Relaxed point defects in ZnSnB2O6 (R-3)

Each is one defect in a periodic cell, named by the atoms that it adds and removes. Nearby atoms may have rearranged, and its site needn't be the most stable one. Unless it was free, the lattice is the bulk crystal's, which may come from another functional.

O in place of one Sn atom (B16O49Sn7Zn8, charge -3, atomic moments summing to 0.9 μB), loosely relaxed in r2SCAN:
80
Lattice="-4.7269 -8.1872 0 -9.4538 0 0 -4.7269 -2.7291 -9.9584" pbc="T T T"
Zn -11.939 -6.727 -9.898
B -16.56 -9.519 -8.692
O -13.216 -9.5 -8.7
B -11.838 -9.519 -8.707
O -8.486 -9.488 -8.736
O -15.851 -8.332 -8.692
O -11.138 -8.335 -8.679
O -13.538 -6.641 -8.652
B -14.193 -5.422 -8.662
O -13.456 -4.264 -8.736
O -6.443 -2.537 -8.739
O -8.772 -6.617 -8.606
O -10.844 -5.449 -8.594
B -9.467 -5.428 -8.642
O -6.099 -5.408 -8.623
O -8.793 -4.236 -8.605
O -11.159 -2.518 -8.635
Sn -9.46 -8.166 -7.468
Sn -11.829 -4.066 -7.462
Sn -7.111 -4.045 -7.471
Sn -14.204 -8.191 -7.441
O -5.401 -3.906 -6.36
O -10.17 -9.713 -6.344
O -7.781 -7.962 -6.307
B -11.827 -6.824 -6.252
B -7.093 -6.784 -6.255
O -12.496 -5.633 -6.306
O -12.819 -2.687 -6.331
O -8.131 -2.705 -6.321
B -4.738 -2.706 -6.28
O -14.9 -9.698 -6.223
O -12.532 -8.01 -6.242
O -10.449 -6.856 -6.212
O -15.166 -6.808 -6.239
O -7.759 -5.575 -6.227
O -10.2 -3.892 -6.203
B -9.491 -2.713 -6.246
Zn -9.467 -5.465 -4.927
Zn -4.749 -5.39 -4.937
Zn -7.027 -1.363 -4.899
Zn -2.404 -1.429 -4.881
O -6.478 -2.97 -4.059
O -3.672 -4.117 -4
O -4.038 -1.157 -3.966
B -9.411 -8.231 -3.77
O -6.486 -5.329 -3.765
B -11.833 -4.117 -3.752
B -7.136 -4.068 -3.833
B -14.162 -8.179 -3.716
O -10.814 -8.172 -3.703
O -6.08 -8.149 -3.736
O -13.446 -7.008 -3.707
O -8.771 -6.971 -3.681
O -11.087 -5.309 -3.657
O -8.531 -4.121 -3.679
O -11.097 -2.929 -3.669
O -8.788 -1.203 -3.733
Sn -11.762 -6.849 -2.491
Sn -7.099 -6.844 -2.516
Sn -9.44 -2.721 -2.484
O -5.165 -4.241 -2.128
B -4.639 -5.463 -1.354
O -12.514 -8.353 -1.312
O -7.724 -8.35 -1.289
O -5.42 -6.606 -1.331
O -12.72 -5.52 -1.256
O -7.771 -2.561 -1.286
O -10.391 -1.342 -1.306
O -10.111 -6.625 -1.247
O -8.023 -5.472 -1.239
B -9.405 -5.449 -1.244
O -10.059 -4.245 -1.216
B -7.031 -1.36 -1.218
B -2.351 -1.414 -1.222
O -2.99 -2.537 -1.013
O -5.741 -1.37 -1.016
O -5.282 -4.226 -0.738
Zn -14.178 -8.164 -0.084
Zn -4.689 -0.075 -0.097
Zn -2.352 -4.05 -0.037

Zn in place of one O atom (B16O47Sn8Zn9, charge +2), loosely relaxed in r2SCAN:
80
Lattice="-4.7269 -8.1872 0 -9.4538 0 0 -4.7269 -2.7291 -9.9584" pbc="T T T"
O -11.141 -8.387 -8.754
O -8.796 -6.678 -8.779
B -9.435 -5.455 -8.817
O -8.73 -4.282 -8.763
O -13.224 -9.551 -8.682
B -11.851 -9.568 -8.711
O -8.47 -9.573 -8.73
B -16.545 -9.547 -8.736
O -15.86 -8.363 -8.711
O -13.513 -6.681 -8.667
B -14.204 -5.492 -8.692
O -6.123 -5.477 -8.686
O -13.52 -4.292 -8.721
O -11.142 -2.559 -8.736
O -6.427 -2.567 -8.692
O -10.815 -5.445 -8.629
Sn -9.486 -8.282 -7.54
Sn -14.22 -8.217 -7.475
Sn -7.086 -4.103 -7.506
Sn -11.903 -4.014 -7.548
Zn -9.854 -5.942 -6.48
O -14.861 -9.77 -6.253
O -7.82 -8.068 -6.278
O -12.47 -8.008 -6.281
B -7.133 -6.882 -6.274
B -11.902 -6.805 -6.301
O -7.859 -5.681 -6.316
O -12.487 -5.602 -6.278
O -10.203 -3.973 -6.311
B -9.459 -2.783 -6.267
O -12.84 -2.746 -6.254
O -10.176 -9.737 -6.247
O -15.21 -6.861 -6.244
O -5.455 -3.945 -6.242
O -8.093 -2.818 -6.248
B -4.766 -2.75 -6.233
Zn -11.818 -1.391 -4.963
Zn -7.1 -1.403 -4.956
Zn -4.782 -5.454 -4.946
Zn -9.409 -5.419 -4.145
O -10.818 -8.134 -3.752
B -14.183 -8.19 -3.732
B -9.45 -8.239 -3.706
O -6.103 -8.186 -3.706
O -8.677 -7.085 -3.688
O -13.488 -7.001 -3.744
O -11.228 -5.315 -3.685
O -6.461 -5.298 -3.706
B -11.853 -4.073 -3.697
B -7.041 -4.055 -3.674
O -3.763 -4.059 -3.719
O -11.091 -2.933 -3.706
O -6.333 -2.894 -3.708
O -8.769 -1.196 -3.713
O -4.058 -1.241 -3.712
O -8.419 -3.943 -3.641
Sn -11.868 -6.873 -2.463
Sn -4.717 -2.73 -2.458
Sn -7.035 -6.855 -2.443
Sn -9.469 -2.65 -2.421
O -12.507 -8.379 -1.265
O -7.784 -8.351 -1.259
O -10.178 -6.64 -1.296
O -5.399 -6.65 -1.259
O -12.801 -5.468 -1.278
B -9.464 -5.464 -1.257
O -8.088 -5.496 -1.288
B -4.72 -5.45 -1.262
O -10.119 -4.251 -1.28
O -5.416 -4.263 -1.273
O -3.058 -2.557 -1.271
O -5.71 -1.385 -1.254
O -7.787 -2.562 -1.235
O -10.461 -1.354 -1.232
B -7.083 -1.382 -1.25
B -2.386 -1.362 -1.244
Zn -9.459 -8.17 -0.029
Zn -11.804 -4.102 -0.031
Zn -7.119 -4.116 -0.02
Zn -0.024 -0.011 -0.01

Zn in place of one O atom (B16O47Sn8Zn9, charge +4), loosely relaxed in r2SCAN:
80
Lattice="-4.7269 -8.1872 0 -9.4538 0 0 -4.7269 -2.7291 -9.9584" pbc="T T T"
O -17.848 -9.698 -8.879
B -16.464 -9.681 -8.786
B -11.817 -9.551 -8.77
O -15.828 -8.468 -8.764
O -11.109 -8.361 -8.792
O -8.722 -6.745 -8.815
O -8.745 -4.341 -8.764
O -6.381 -2.543 -8.768
O -13.183 -9.552 -8.75
O -13.479 -6.696 -8.716
B -14.176 -5.51 -8.712
B -9.374 -5.544 -8.693
O -6.094 -5.471 -8.722
O -13.469 -4.323 -8.694
O -11.082 -2.694 -8.681
O -10.659 -5.649 -8.095
Sn -9.364 -8.389 -7.78
Sn -14.194 -8.232 -7.552
Sn -7.066 -4.05 -7.597
Sn -11.942 -4.102 -7.428
O -7.95 -7.968 -6.357
B -7.124 -6.857 -6.36
O -10.173 -9.619 -6.348
O -15.222 -6.879 -6.343
Zn -9.633 -5.573 -6.341
O -7.764 -5.611 -6.344
O -5.496 -3.813 -6.298
O -8.132 -2.796 -6.326
O -12.859 -2.68 -6.279
B -4.775 -2.64 -6.289
O -14.88 -9.683 -6.245
O -12.557 -8.02 -6.233
B -9.495 -2.697 -6.243
O -10.309 -3.837 -6.138
O -12.589 -5.601 -5.998
B -12.722 -6.869 -5.555
Zn -7.093 -1.415 -5.038
Zn -2.381 -1.38 -4.992
Zn -4.93 -5.147 -4.95
O -13.343 -7.02 -4.195
B -14.153 -8.212 -3.921
Zn -9.405 -5.393 -3.855
B -9.439 -8.219 -3.761
O -10.806 -8.078 -3.8
O -6.043 -8.115 -3.802
O -8.641 -7.074 -3.768
O -11.246 -5.292 -3.665
O -6.476 -5.249 -3.712
B -11.864 -4.034 -3.671
B -7.044 -3.996 -3.679
O -3.773 -4.016 -3.694
O -8.417 -3.869 -3.675
O -11.104 -2.897 -3.667
O -6.318 -2.847 -3.728
O -8.738 -1.171 -3.743
O -4.058 -1.222 -3.747
Sn -7.007 -6.87 -2.484
Sn -11.815 -6.864 -2.444
Sn -4.706 -2.697 -2.437
Sn -9.463 -2.613 -2.429
O -5.333 -6.659 -1.4
O -12.782 -5.452 -1.352
O -8.062 -5.508 -1.352
O -12.505 -8.386 -1.341
O -7.78 -8.351 -1.308
O -10.139 -6.655 -1.3
B -9.435 -5.473 -1.253
B -4.703 -5.435 -1.331
O -10.085 -4.26 -1.3
O -5.406 -4.253 -1.263
O -3.045 -2.552 -1.263
B -7.073 -1.387 -1.256
B -2.38 -1.36 -1.266
O -10.453 -1.335 -1.254
O -7.785 -2.559 -1.226
O -5.705 -1.396 -1.209
Zn -7.154 -4.176 -0.095
Zn -11.749 -4.117 -0.079
Zn -9.45 -0.054 -0.082
Zn -4.696 -0.019 -0.024

Zn in place of one O atom (B16O47Sn8Zn9, charge -2), loosely relaxed in r2SCAN:
80
Lattice="-4.7269 -8.1872 0 -9.4538 0 0 -4.7269 -2.7291 -9.9584" pbc="T T T"
Zn -9.476 -10.911 -9.944
Zn -11.793 -6.843 -9.92
O -8.595 -6.634 -9.16
O -15.804 -10.663 -9.089
B -9.305 -5.518 -8.993
B -16.473 -9.538 -8.858
O -11.142 -8.465 -8.933
O -13.554 -4.299 -8.918
B -11.852 -9.591 -8.759
O -10.665 -5.613 -8.836
O -13.227 -9.557 -8.657
O -8.403 -9.644 -8.735
O -15.85 -8.322 -8.659
O -13.495 -6.663 -8.659
B -14.197 -5.468 -8.74
O -6.116 -5.485 -8.668
O -8.723 -4.267 -8.749
O -6.452 -2.613 -8.72
Sn -9.4 -8.28 -7.571
Sn -7.11 -4.132 -7.494
Sn -11.924 -3.923 -7.471
Sn -14.196 -8.202 -7.446
Zn -10.252 -6.118 -6.798
O -14.846 -9.814 -6.277
O -15.193 -6.833 -6.261
O -7.864 -5.726 -6.329
O -8.007 -2.74 -6.26
O -10.281 -9.723 -6.229
O -12.557 -7.959 -6.199
B -7.112 -6.907 -6.212
O -5.509 -3.922 -6.245
O -7.711 -8.095 -6.051
B -12.056 -6.666 -6.067
B -9.375 -2.792 -6.14
B -4.854 -2.699 -6.109
O -12.816 -5.593 -5.994
O -9.987 -3.969 -5.889
O -3.52 -2.676 -5.938
Zn -11.837 -9.494 -5.028
Zn -11.798 -1.408 -4.957
Zn -4.891 -5.412 -4.927
Zn -9.418 -5.365 -4.642
O -10.821 -8.11 -3.756
O -8.788 -1.202 -3.754
B -14.178 -8.177 -3.699
B -9.448 -8.158 -3.704
O -6.095 -8.166 -3.671
O -13.488 -7.005 -3.668
O -8.733 -6.972 -3.681
O -6.466 -5.279 -3.734
B -7.064 -4.037 -3.669
O -6.349 -2.881 -3.722
O -11.146 -5.252 -3.589
B -11.83 -4.063 -3.646
O -3.739 -4.072 -3.627
O -8.425 -4.009 -3.583
O -11.113 -2.884 -3.646
O -4.056 -1.151 -3.637
Sn -11.826 -6.836 -2.484
Sn -7.058 -6.811 -2.47
Sn -9.45 -2.655 -2.452
Sn -4.711 -2.707 -2.484
O -12.515 -8.392 -1.368
O -5.414 -4.296 -1.398
O -7.759 -8.302 -1.255
O -5.389 -6.658 -1.305
O -10.134 -6.599 -1.34
O -12.782 -5.506 -1.28
O -8.057 -5.463 -1.291
B -4.699 -5.46 -1.304
B -9.425 -5.439 -1.293
O -10.068 -4.215 -1.25
O -7.754 -2.567 -1.29
O -3.042 -2.492 -1.34
B -7.076 -1.372 -1.285
O -5.703 -1.373 -1.3
O -10.447 -1.329 -1.287
B -2.365 -1.321 -1.293
Zn -11.67 -4.094 -0.077
Zn -9.395 -8.177 -0.017

Zn in place of one O atom (B16O47Sn8Zn9, charge +3, atomic moments summing to 0.7 μB), loosely relaxed in r2SCAN:
80
Lattice="-4.7269 -8.1872 0 -9.4538 0 0 -4.7269 -2.7291 -9.9584" pbc="T T T"
B -16.531 -9.613 -8.754
O -8.459 -9.61 -8.78
O -11.12 -8.389 -8.778
O -8.759 -6.692 -8.841
B -9.412 -5.483 -8.813
O -8.75 -4.293 -8.792
O -13.202 -9.561 -8.706
B -11.83 -9.57 -8.734
O -15.852 -8.423 -8.748
O -13.5 -6.69 -8.667
B -14.201 -5.51 -8.697
O -6.119 -5.48 -8.714
O -13.51 -4.312 -8.703
O -11.143 -2.631 -8.715
O -6.414 -2.574 -8.722
O -10.781 -5.536 -8.464
Sn -9.439 -8.295 -7.613
Sn -7.107 -4.102 -7.556
Sn -14.219 -8.245 -7.521
Sn -11.941 -4.073 -7.487
Zn -9.92 -5.913 -6.537
O -14.887 -9.78 -6.266
O -10.178 -9.691 -6.282
O -7.809 -8.065 -6.308
B -7.124 -6.872 -6.313
O -15.207 -6.84 -6.308
O -7.864 -5.676 -6.346
O -10.248 -3.981 -6.251
O -5.491 -3.884 -6.296
B -9.486 -2.79 -6.267
O -8.121 -2.842 -6.28
O -12.859 -2.742 -6.262
B -4.78 -2.702 -6.273
O -12.582 -8.068 -6.217
O -12.481 -5.647 -6.023
B -12.687 -6.899 -5.555
Zn -11.823 -1.376 -4.996
Zn -7.086 -1.437 -5.018
Zn -4.901 -5.189 -4.944
O -13.31 -7.011 -4.191
Zn -9.365 -5.368 -4.231
B -14.134 -8.197 -3.894
O -10.794 -8.078 -3.785
O -6.02 -8.087 -3.766
B -9.421 -8.194 -3.742
O -8.647 -7.04 -3.724
O -6.459 -5.251 -3.71
B -11.826 -4.036 -3.683
B -7.035 -4.004 -3.657
O -3.739 -4.025 -3.699
O -11.075 -2.887 -3.708
O -6.307 -2.855 -3.715
O -8.729 -1.167 -3.73
O -4.038 -1.201 -3.732
O -11.174 -5.268 -3.648
O -8.406 -3.896 -3.634
Sn -7.019 -6.836 -2.462
Sn -4.682 -2.687 -2.451
Sn -11.751 -6.824 -2.439
Sn -9.461 -2.624 -2.421
O -5.326 -6.643 -1.381
O -12.494 -8.345 -1.332
O -7.764 -8.329 -1.291
O -10.105 -6.622 -1.275
O -8.033 -5.463 -1.305
O -12.763 -5.445 -1.339
B -9.405 -5.432 -1.254
B -4.686 -5.424 -1.319
O -10.077 -4.231 -1.27
O -5.386 -4.241 -1.283
O -3.024 -2.532 -1.279
B -7.067 -1.353 -1.265
B -2.361 -1.336 -1.261
O -7.772 -2.527 -1.227
O -5.694 -1.36 -1.245
O -10.435 -1.315 -1.248
Zn -9.437 -8.162 -0.021
Zn -4.739 -8.193 -0.031
Zn -11.765 -4.102 -0.049
Zn -7.111 -4.12 -0.016

Zn in place of one O atom (B16O47Sn8Zn9, charge +1, atomic moments summing to 0.8 μB), loosely relaxed in r2SCAN:
80
Lattice="-4.7269 -8.1872 0 -9.4538 0 0 -4.7269 -2.7291 -9.9584" pbc="T T T"
Zn -4.758 -2.74 -9.953
O -8.757 -6.637 -8.959
O -11.152 -8.418 -8.856
B -9.406 -5.446 -8.857
O -8.724 -4.254 -8.77
B -16.525 -9.55 -8.718
O -13.227 -9.563 -8.664
B -11.855 -9.58 -8.745
O -8.45 -9.582 -8.747
O -15.839 -8.366 -8.675
O -13.494 -6.673 -8.676
B -14.182 -5.482 -8.694
O -6.099 -5.464 -8.695
O -13.488 -4.289 -8.725
O -11.131 -2.566 -8.723
O -6.43 -2.583 -8.702
O -10.786 -5.461 -8.621
Sn -9.482 -8.292 -7.582
Sn -14.176 -8.197 -7.451
Sn -7.092 -4.117 -7.504
Sn -11.87 -4.032 -7.523
Zn -9.842 -6.066 -6.465
O -7.85 -5.726 -6.367
B -7.096 -6.909 -6.261
O -12.547 -5.563 -6.257
O -5.458 -3.962 -6.252
O -10.179 -3.95 -6.328
O -12.843 -2.754 -6.263
B -9.441 -2.772 -6.273
O -10.186 -9.767 -6.237
O -14.823 -9.749 -6.241
O -7.745 -8.097 -6.2
O -12.431 -7.954 -6.244
O -15.171 -6.837 -6.243
B -11.87 -6.729 -6.174
O -8.073 -2.82 -6.24
B -4.771 -2.763 -6.235
Zn -11.818 -1.394 -4.975
Zn -7.087 -1.385 -4.978
Zn -4.781 -5.449 -4.949
Zn -9.483 -5.425 -4.244
B -14.189 -8.189 -3.719
B -9.464 -8.228 -3.68
O -6.107 -8.186 -3.69
O -10.834 -8.14 -3.703
O -13.49 -7.003 -3.731
O -6.482 -5.304 -3.732
B -11.879 -4.058 -3.669
B -7.074 -4.067 -3.685
O -3.787 -4.039 -3.725
O -11.106 -2.922 -3.713
O -6.374 -2.899 -3.705
O -8.774 -1.196 -3.704
O -4.073 -1.229 -3.698
O -8.714 -7.065 -3.644
O -11.254 -5.283 -3.584
O -8.453 -3.982 -3.638
Sn -7.044 -6.843 -2.452
Sn -4.744 -2.729 -2.466
Sn -11.888 -6.868 -2.439
Sn -9.477 -2.661 -2.437
O -12.518 -8.386 -1.251
O -7.785 -8.341 -1.255
O -5.403 -6.659 -1.281
O -10.194 -6.634 -1.265
O -12.817 -5.468 -1.276
B -9.471 -5.462 -1.251
O -8.099 -5.498 -1.292
B -4.733 -5.453 -1.276
O -5.447 -4.279 -1.323
O -10.122 -4.245 -1.263
O -3.06 -2.545 -1.317
B -2.391 -1.355 -1.263
O -7.8 -2.568 -1.239
O -10.465 -1.356 -1.24
B -7.098 -1.389 -1.24
O -5.725 -1.394 -1.239
Zn -9.461 -8.163 -0.014
Zn -11.785 -4.099 -0.032
Zn -7.109 -4.119 -0.016

Zn in place of one O atom (B16O47Sn8Zn9, charge -1, atomic moments summing to 0.8 μB), loosely relaxed in r2SCAN:
80
Lattice="-4.7269 -8.1872 0 -9.4538 0 0 -4.7269 -2.7291 -9.9584" pbc="T T T"
Zn -9.477 -10.865 -9.939
O -8.58 -6.681 -8.967
O -10.651 -5.58 -9.031
B -9.296 -5.528 -8.999
O -11.177 -2.476 -8.977
O -13.569 -4.263 -8.881
B -16.551 -9.487 -8.804
O -11.147 -8.43 -8.824
O -13.23 -9.563 -8.691
B -11.848 -9.584 -8.733
O -8.473 -9.529 -8.671
O -15.84 -8.319 -8.697
B -14.195 -5.467 -8.723
O -6.111 -5.488 -8.675
O -8.717 -4.28 -8.745
O -6.451 -2.601 -8.719
O -13.478 -6.645 -8.621
Sn -11.959 -3.908 -7.584
Sn -14.22 -8.241 -7.469
Sn -9.472 -8.133 -7.493
Sn -7.086 -4.134 -7.485
Zn -10.432 -5.854 -6.859
O -14.869 -9.874 -6.304
O -7.783 -5.686 -6.27
O -5.461 -3.897 -6.268
O -8.008 -2.755 -6.265
O -10.229 -9.686 -6.239
O -12.576 -8.067 -6.217
O -7.745 -8.075 -6.176
O -15.169 -6.884 -6.244
B -7.088 -6.888 -6.238
B -4.804 -2.676 -6.188
B -12.136 -6.791 -6.072
B -9.375 -2.833 -6.141
O -12.903 -2.661 -6.113
O -12.776 -5.678 -5.883
O -9.96 -4.032 -5.878
Zn -11.797 -1.396 -4.996
Zn -7.089 -1.377 -5
Zn -4.894 -5.399 -4.893
Zn -9.309 -5.38 -4.63
O -10.812 -8.104 -3.798
B -14.18 -8.192 -3.698
B -9.442 -8.175 -3.731
O -6.104 -8.179 -3.69
O -8.71 -6.997 -3.696
O -6.454 -5.287 -3.7
B -11.804 -4.074 -3.67
O -3.718 -4.061 -3.657
O -11.103 -2.887 -3.655
O -6.327 -2.892 -3.727
O -8.789 -1.214 -3.75
O -4.045 -1.172 -3.687
O -13.5 -7.017 -3.639
O -11.113 -5.266 -3.618
O -8.406 -4.005 -3.556
B -7.048 -4.042 -3.642
Sn -11.812 -6.837 -2.501
Sn -7.053 -6.835 -2.457
Sn -4.698 -2.704 -2.493
Sn -9.451 -2.66 -2.442
O -5.383 -4.287 -1.39
O -5.703 -1.336 -1.35
O -12.511 -8.372 -1.346
O -7.776 -8.325 -1.258
O -10.137 -6.619 -1.32
O -5.399 -6.648 -1.271
O -12.771 -5.505 -1.277
B -9.429 -5.452 -1.278
O -8.056 -5.484 -1.276
B -4.689 -5.46 -1.3
O -7.76 -2.551 -1.293
O -3.051 -2.515 -1.29
B -7.077 -1.361 -1.303
O -10.453 -1.333 -1.271
B -2.37 -1.334 -1.267
O -10.07 -4.229 -1.241
Zn -11.707 -4.096 -0.075
Zn -7.085 -4.137 -0.002
Zn -4.734 0 -0.003

Zn in place of one B atom (B15O48Sn8Zn9, charge -1), loosely relaxed in r2SCAN:
80
Lattice="-4.7269 -8.1872 0 -9.4538 0 0 -4.7269 -2.7291 -9.9584" pbc="T T T"
Zn -11.807 -6.812 -9.929
Zn -7.102 -6.822 -9.928
Zn -9.444 -2.736 -9.929
Zn -4.723 -2.728 -9.914
O -11.124 -8.372 -8.762
O -6.095 -5.45 -8.762
O -11.137 -2.554 -8.761
B -16.556 -9.551 -8.711
B -11.809 -9.565 -8.71
O -13.19 -9.545 -8.704
O -8.475 -9.525 -8.714
O -15.849 -8.365 -8.708
O -13.498 -6.653 -8.705
O -8.813 -6.678 -8.695
B -9.453 -5.457 -8.678
B -14.173 -5.446 -8.711
O -10.83 -5.402 -8.695
O -13.462 -4.271 -8.716
O -8.715 -4.293 -8.696
O -6.418 -2.581 -8.715
Sn -14.179 -8.188 -7.508
Sn -9.508 -8.211 -7.451
Sn -7.042 -4.131 -7.45
Sn -11.806 -4.034 -7.453
O -14.728 -9.714 -6.271
O -12.582 -7.903 -6.269
O -15.227 -6.948 -6.272
B -7.148 -6.879 -6.271
O -10.469 -6.752 -6.289
B -11.836 -6.746 -6.272
O -7.826 -5.691 -6.286
O -10.063 -3.933 -6.286
B -9.374 -2.753 -6.271
O -10.388 -9.456 -6.229
O -7.847 -8.054 -6.244
O -12.502 -5.551 -6.246
O -5.522 -4.269 -6.234
O -8.006 -2.771 -6.244
O -12.444 -2.651 -6.232
Zn -4.722 -2.727 -5.557
Zn -16.397 -9.527 -5.038
Zn -11.906 -9.443 -5.034
Zn -14.232 -5.595 -5.038
Zn -9.458 -5.462 -5.022
B -14.18 -8.187 -3.696
O -10.849 -8.153 -3.678
B -9.477 -8.197 -3.72
O -6.102 -8.175 -3.707
O -13.482 -7.002 -3.709
O -8.756 -7.023 -3.713
O -11.159 -5.281 -3.71
O -6.422 -5.322 -3.679
B -11.814 -4.068 -3.72
O -8.447 -4.071 -3.71
B -7.07 -4.11 -3.72
O -3.745 -4.022 -3.73
O -11.088 -2.902 -3.679
O -6.338 -2.934 -3.732
O -8.775 -1.197 -3.707
O -4.094 -1.231 -3.727
Sn -11.815 -6.808 -2.485
Sn -7.109 -6.831 -2.487
Sn -9.435 -2.739 -2.485
Sn -4.728 -2.726 -2.438
O -7.769 -8.366 -1.283
O -12.501 -8.345 -1.284
O -5.431 -6.654 -1.284
O -10.157 -6.639 -1.269
O -12.814 -5.464 -1.284
B -9.453 -5.458 -1.269
O -8.079 -5.477 -1.27
B -4.738 -5.469 -1.271
O -10.125 -4.258 -1.27
O -5.409 -4.263 -1.259
O -3.056 -2.554 -1.257
O -7.777 -2.546 -1.281
O -10.429 -1.377 -1.286
B -7.091 -1.35 -1.27
O -5.713 -1.37 -1.258
B -2.349 -1.371 -1.27

Zn in place of one Sn atom (B16O48Sn7Zn9, charge -2), loosely relaxed in r2SCAN:
80
Lattice="-4.7269 -8.1872 0 -9.4538 0 0 -4.7269 -2.7291 -9.9584" pbc="T T T"
B -11.827 -9.555 -8.692
B -16.545 -9.543 -8.692
O -13.203 -9.542 -8.694
O -8.471 -9.529 -8.698
O -15.846 -8.358 -8.695
O -11.12 -8.376 -8.679
O -13.499 -6.663 -8.693
O -8.775 -6.656 -8.669
B -14.175 -5.463 -8.691
B -9.455 -5.459 -8.689
O -10.83 -5.447 -8.669
O -6.096 -5.442 -8.676
O -13.473 -4.275 -8.699
O -8.757 -4.273 -8.671
O -11.15 -2.559 -8.677
O -6.422 -2.571 -8.698
Sn -14.182 -8.188 -7.473
Sn -9.455 -8.183 -7.473
Sn -11.815 -4.098 -7.474
Sn -7.096 -4.094 -7.473
O -10.133 -9.719 -6.275
O -7.79 -8.001 -6.265
O -15.162 -6.834 -6.25
B -11.82 -6.83 -6.251
B -7.084 -6.821 -6.252
O -12.49 -5.629 -6.265
O -5.426 -3.915 -6.273
O -12.806 -2.741 -6.274
B -9.462 -2.724 -6.252
O -8.087 -2.745 -6.266
B -4.728 -2.73 -6.254
O -14.867 -9.713 -6.249
O -12.519 -8.016 -6.248
O -10.44 -6.847 -6.244
O -7.759 -5.617 -6.245
O -10.166 -3.911 -6.242
Zn -9.451 -5.457 -4.943
Zn -4.721 -5.398 -4.904
Zn -7.044 -1.399 -4.905
Zn -2.42 -1.387 -4.899
O -3.732 -4.088 -3.769
O -6.404 -2.912 -3.772
O -4.051 -1.188 -3.77
B -14.182 -8.187 -3.727
O -10.826 -8.152 -3.713
B -9.435 -8.208 -3.718
O -6.101 -8.158 -3.725
O -13.471 -7.011 -3.728
O -8.755 -6.987 -3.698
O -11.129 -5.301 -3.696
O -6.437 -5.299 -3.713
B -11.847 -4.101 -3.718
O -8.481 -4.087 -3.695
B -7.084 -4.065 -3.719
O -11.102 -2.924 -3.714
O -8.792 -1.204 -3.727
Sn -11.816 -6.825 -2.491
Sn -7.094 -6.827 -2.489
Sn -9.456 -2.728 -2.488
Zn -4.729 -2.73 -2.496
O -12.508 -8.346 -1.29
O -7.75 -8.348 -1.272
O -5.43 -6.657 -1.289
O -10.166 -6.634 -1.257
O -12.811 -5.494 -1.273
B -9.455 -5.459 -1.257
O -8.081 -5.486 -1.259
B -4.749 -5.437 -1.267
O -10.118 -4.254 -1.258
O -7.808 -2.536 -1.271
O -10.431 -1.372 -1.29
B -7.064 -1.359 -1.268
B -2.374 -1.394 -1.267
O -5.408 -4.27 -1.217
O -3.055 -2.547 -1.215
O -5.725 -1.373 -1.219
Zn -7.037 -4.068 -0.081
Zn -2.413 -4.06 -0.08
Zn -4.738 -0.064 -0.082
Zn -14.186 -8.19 -0.044

Zn in place of one Sn atom (B16O48Sn7Zn9, charge -1, atomic moments summing to 0.9 μB), loosely relaxed in r2SCAN:
80
Lattice="-4.7269 -8.1872 0 -9.4538 0 0 -4.7269 -2.7291 -9.9584" pbc="T T T"
B -11.826 -9.557 -8.691
B -16.548 -9.548 -8.692
O -13.202 -9.542 -8.694
O -8.473 -9.532 -8.696
O -15.846 -8.363 -8.694
O -11.12 -8.376 -8.679
O -13.502 -6.664 -8.694
O -8.777 -6.657 -8.679
B -14.18 -5.465 -8.696
B -9.454 -5.458 -8.693
O -10.83 -5.443 -8.675
O -6.104 -5.445 -8.689
O -13.478 -4.277 -8.699
O -8.75 -4.275 -8.686
O -11.149 -2.563 -8.682
O -6.423 -2.573 -8.699
Sn -14.181 -8.189 -7.476
Sn -9.456 -8.187 -7.473
Sn -11.818 -4.095 -7.473
Sn -7.092 -4.093 -7.472
O -10.132 -9.717 -6.266
O -7.791 -8 -6.264
B -11.817 -6.828 -6.251
B -7.085 -6.819 -6.252
O -12.49 -5.626 -6.26
O -5.434 -3.912 -6.259
O -12.807 -2.745 -6.27
O -8.08 -2.742 -6.254
B -4.729 -2.73 -6.251
O -14.862 -9.71 -6.248
O -12.519 -8.012 -6.248
O -15.162 -6.835 -6.249
O -10.438 -6.843 -6.246
O -7.76 -5.615 -6.244
O -10.16 -3.909 -6.244
B -9.458 -2.722 -6.247
Zn -9.451 -5.456 -4.957
Zn -4.712 -5.417 -4.942
Zn -7.052 -1.378 -4.946
Zn -2.418 -1.373 -4.936
O -4.047 -1.188 -3.755
B -14.179 -8.188 -3.722
O -10.828 -8.154 -3.719
B -9.439 -8.205 -3.718
O -6.1 -8.164 -3.712
O -13.47 -7.01 -3.724
O -8.754 -6.988 -3.702
O -11.137 -5.291 -3.702
O -6.412 -5.296 -3.709
B -11.843 -4.088 -3.712
O -8.451 -4.069 -3.708
B -7.061 -4.077 -3.7
O -3.741 -4.09 -3.747
O -11.106 -2.913 -3.71
O -6.39 -2.898 -3.718
O -8.783 -1.206 -3.719
Sn -11.814 -6.821 -2.49
Sn -7.096 -6.822 -2.49
Sn -9.457 -2.733 -2.491
Zn -4.73 -2.73 -2.497
O -12.501 -8.355 -1.283
O -7.773 -8.351 -1.276
O -5.43 -6.659 -1.283
O -10.167 -6.637 -1.259
O -12.811 -5.493 -1.267
B -9.458 -5.458 -1.261
O -8.083 -5.481 -1.27
B -4.746 -5.44 -1.267
O -10.126 -4.254 -1.264
O -3.069 -2.561 -1.269
O -7.805 -2.545 -1.275
O -10.461 -1.39 -1.278
B -7.067 -1.37 -1.273
B -2.397 -1.383 -1.285
O -5.41 -4.27 -1.231
O -5.715 -1.369 -1.239
Zn -14.187 -8.191 -0.026
Zn -7.039 -4.085 -0.048
Zn -2.403 -4.082 -0.043
Zn -4.747 -0.042 -0.043
